Relaxed surfaces of CrSn6Ge6Te13 (R3)

Miller indices refer to the conventional cell with roughly a = 15.6 Å, c = 10.9 Å. A slab's termination, or an adsorbate's site, needn't be the most stable one. Unless it was free, the lattice is the bulk crystal's, which may come from another functional.

A (31-42) slab with OH added as an adsorbate (Cr3Ge18HOSn18Te39, net moment 11 μB), relaxed in r2SCAN with the first 52 atoms held:
80
Lattice="9.7238 0 0 -1.4235 25.6647 0 0 0 20.8659" pbc="T T F"
Te 0.259 0.778 6.036
Te 2.292 4.802 6.022
Te 8.474 6.603 5.99
Te 8.478 16.482 6.05
Te 4.153 8.568 6.12
Sn 7.216 9.219 6.137
Te 0.633 10.296 6.132
Te 4.66 18.56 6.07
Te 6.739 22.247 6.11
Te 6.299 2.635 6.164
Cr 1.406 7.49 6.197
Te 6.272 12.472 6.171
Sn -0.629 13.279 6.217
Te 2.463 14.502 6.192
Te 0.796 20.448 6.161
Sn 5.563 24.954 6.231
Sn 3.118 1.441 6.252
Sn 5.153 5.371 6.276
Ge 1.483 17.029 6.298
Ge 8.96 3.363 6.426
Ge 3.271 11.134 6.43
Sn 5.316 15.301 6.354
Ge 7.322 19.136 6.444
Ge 3.464 21.136 6.397
Ge -0.293 22.976 6.384
Te 2.678 24.277 6.381
Sn 0.247 0.419 9.025
Ge 6.132 2.342 9.03
Ge 0.364 10.299 9.013
Ge 6.182 12.313 9.044
Ge 0.701 20.155 8.987
Sn 2.183 4.382 9.065
Sn 8.095 6.435 9.145
Te 1.483 7.58 9.06
Ge 4.22 8.254 9.101
Sn 8.321 16.164 9.107
Te 1.617 17.476 9.088
Sn 4.533 18.284 9.082
Te 7.345 9.632 9.182
Te -0.277 13.344 9.24
Ge 2.439 14.147 9.156
Te 3.581 21.482 9.187
Sn 6.556 22.168 9.167
Te -0.038 23.331 9.196
Cr 2.703 24.231 9.167
Te 3.339 1.459 9.297
Te 8.994 3.55 9.307
Te 5.216 5.618 9.338
Te 3.481 11.528 9.266
Te 7.624 19.368 9.305
Te 5.502 25.311 9.263
Te 5.453 15.388 9.379
Te 4.324 8.571 12.047
Te 2.819 24.237 11.97
Ge 2.795 1.63 12.11
Te 6.17 2.581 12.088
Ge 8.77 3.32 12.109
Ge 5.086 5.078 12.146
Sn 1.224 7.362 12.099
Te 0.608 10.444 12.116
Ge 3.31 11.102 12.06
Te 6.27 12.602 12.069
Te 2.677 14.44 12.079
Sn 1.509 17.11 12.135
Ge 7.294 18.897 12.135
Te 0.606 20.375 12.125
Ge 5.503 24.88 12.082
Te 0.236 0.81 12.239
Te 8.144 6.542 12.248
Sn 7.157 9.332 12.208
Te 8.348 16.392 12.246
Sn 3.346 21.237 12.211
Sn -0.353 23.129 12.204
Te 2.433 4.396 12.27
Sn -0.644 13.182 12.261
Cr 5.275 15.268 12.27
Te 4.723 18.056 12.267
Te 6.545 22.387 12.278
O 5.486 15.213 14.075
H 5.177 15.995 14.545

A (31-42) slab with CO2H added as an adsorbate (CCr3Ge18HO2Sn18Te39, net moment 11 μB), relaxed in r2SCAN with the first 52 atoms held:
82
Lattice="9.7238 0 0 -1.4235 25.6647 0 0 0 20.8659" pbc="T T F"
Te 0.259 0.778 6.036
Te 2.292 4.802 6.022
Te 8.474 6.603 5.99
Te 8.478 16.482 6.05
Te 4.153 8.568 6.12
Sn 7.216 9.219 6.137
Te 0.633 10.296 6.132
Te 4.66 18.56 6.07
Te 6.739 22.247 6.11
Te 6.299 2.635 6.164
Cr 1.406 7.49 6.197
Te 6.272 12.472 6.171
Sn -0.629 13.279 6.217
Te 2.463 14.502 6.192
Te 0.796 20.448 6.161
Sn 5.563 24.954 6.231
Sn 3.118 1.441 6.252
Sn 5.153 5.371 6.276
Ge 1.483 17.029 6.298
Ge 8.96 3.363 6.426
Ge 3.271 11.134 6.43
Sn 5.316 15.301 6.354
Ge 7.322 19.136 6.444
Ge 3.464 21.136 6.397
Ge -0.293 22.976 6.384
Te 2.678 24.277 6.381
Sn 0.247 0.419 9.025
Ge 6.132 2.342 9.03
Ge 0.364 10.299 9.013
Ge 6.182 12.313 9.044
Ge 0.701 20.155 8.987
Sn 2.183 4.382 9.065
Sn 8.095 6.435 9.145
Te 1.483 7.58 9.06
Ge 4.22 8.254 9.101
Sn 8.321 16.164 9.107
Te 1.617 17.476 9.088
Sn 4.533 18.284 9.082
Te 7.345 9.632 9.182
Te -0.277 13.344 9.24
Ge 2.439 14.147 9.156
Te 3.581 21.482 9.187
Sn 6.556 22.168 9.167
Te -0.038 23.331 9.196
Cr 2.703 24.231 9.167
Te 3.339 1.459 9.297
Te 8.994 3.55 9.307
Te 5.216 5.618 9.338
Te 3.481 11.528 9.266
Te 7.624 19.368 9.305
Te 5.502 25.311 9.263
Te 5.453 15.388 9.379
Te 4.33 8.57 12.046
Te 2.815 24.235 11.97
Ge 2.794 1.634 12.111
Te 6.168 2.577 12.087
Ge 8.769 3.313 12.11
Ge 5.087 5.076 12.147
Sn 1.231 7.369 12.101
Te 0.613 10.446 12.111
Ge 3.315 11.099 12.062
Te 6.274 12.645 12.125
Te 2.718 14.451 12.092
Sn 1.517 17.106 12.141
Ge 7.266 18.889 12.147
Te 0.597 20.368 12.122
Ge 5.499 24.877 12.083
Te 0.234 0.808 12.241
Sn 7.168 9.317 12.211
Te 8.302 16.375 12.215
Sn 3.337 21.238 12.214
Sn -0.359 23.122 12.206
Te 2.434 4.397 12.271
Te 8.147 6.541 12.253
Sn -0.627 13.192 12.281
Cr 5.376 15.293 12.302
Te 4.707 18.029 12.314
Te 6.538 22.383 12.277
C 5.421 15.196 14.359
H 3.674 14.507 14.583
O 6.456 15.56 14.865
O 4.415 14.763 15.154

A (31-42) slab with CO2H added as an adsorbate (CCr3Ge18HO2Sn18Te39, net moment 11 μB), relaxed in r2SCAN with the first 52 atoms held:
82
Lattice="9.7238 0 0 -1.4235 25.6647 0 0 0 20.8659" pbc="T T F"
Te 4.685 18.071 6.025
Te 0.239 0.81 6.137
Te 2.441 4.401 6.104
Te 8.146 6.551 6.125
Sn -0.588 13.179 6.096
Te 8.225 16.373 6.056
Te 6.527 22.389 6.094
Ge 5.095 5.077 6.224
Sn 7.163 9.332 6.156
Te 6.311 12.658 6.198
Te 2.777 14.447 6.226
Cr 5.455 15.344 6.167
Sn 1.584 17.052 6.216
Ge 7.262 18.913 6.231
Sn 3.33 21.236 6.154
Sn -0.363 23.106 6.163
Ge 2.797 1.632 6.259
Te 6.171 2.576 6.281
Ge 8.772 3.311 6.257
Sn 1.23 7.357 6.274
Te 4.333 8.569 6.324
Te 0.629 10.446 6.262
Ge 3.333 11.104 6.307
Te 0.59 20.356 6.264
Ge 5.486 24.89 6.289
Te 2.807 24.249 6.404
Te 5.216 5.618 9.028
Te 5.453 15.388 8.987
Te 3.339 1.459 9.069
Te 8.994 3.55 9.059
Te 3.481 11.528 9.1
Te -0.277 13.344 9.126
Te 7.624 19.368 9.061
Te 5.502 25.311 9.102
Sn 8.095 6.435 9.221
Te 7.345 9.632 9.184
Ge 2.439 14.147 9.21
Te 3.581 21.482 9.179
Sn 6.556 22.168 9.198
Te -0.038 23.331 9.169
Cr 2.703 24.231 9.199
Sn 0.247 0.419 9.341
Ge 6.132 2.342 9.336
Sn 2.183 4.382 9.3
Te 1.483 7.58 9.306
Ge 4.22 8.254 9.265
Ge 6.182 12.313 9.322
Sn 8.321 16.164 9.259
Te 1.617 17.476 9.278
Sn 4.533 18.284 9.284
Ge 0.364 10.299 9.353
Ge 0.701 20.155 9.379
Ge 8.953 3.346 11.945
Ge 3.268 11.131 11.941
Ge 7.33 19.12 11.931
Sn 5.318 15.292 12.021
Ge 3.475 21.131 11.974
Ge -0.288 22.977 11.99
Te 2.681 24.274 11.986
Sn 3.129 1.426 12.115
Sn 5.196 5.38 12.095
Ge 1.481 17.032 12.074
Sn 5.581 24.951 12.145
Te 6.298 2.627 12.21
Te 4.172 8.562 12.196
Sn 7.208 9.24 12.232
Te 0.604 10.328 12.173
Te 6.263 12.453 12.206
Sn -0.619 13.236 12.154
Te 2.458 14.505 12.178
Te 0.799 20.45 12.207
Te 0.26 0.768 12.332
Te 2.317 4.797 12.307
Te 8.476 6.602 12.348
Cr 1.414 7.48 12.312
Te 8.47 16.493 12.317
Te 4.656 18.551 12.301
Te 6.739 22.246 12.265
C 1.451 7.593 14.385
H 1.046 5.764 14.665
O 1.7 8.668 14.874
O 1.202 6.546 15.212
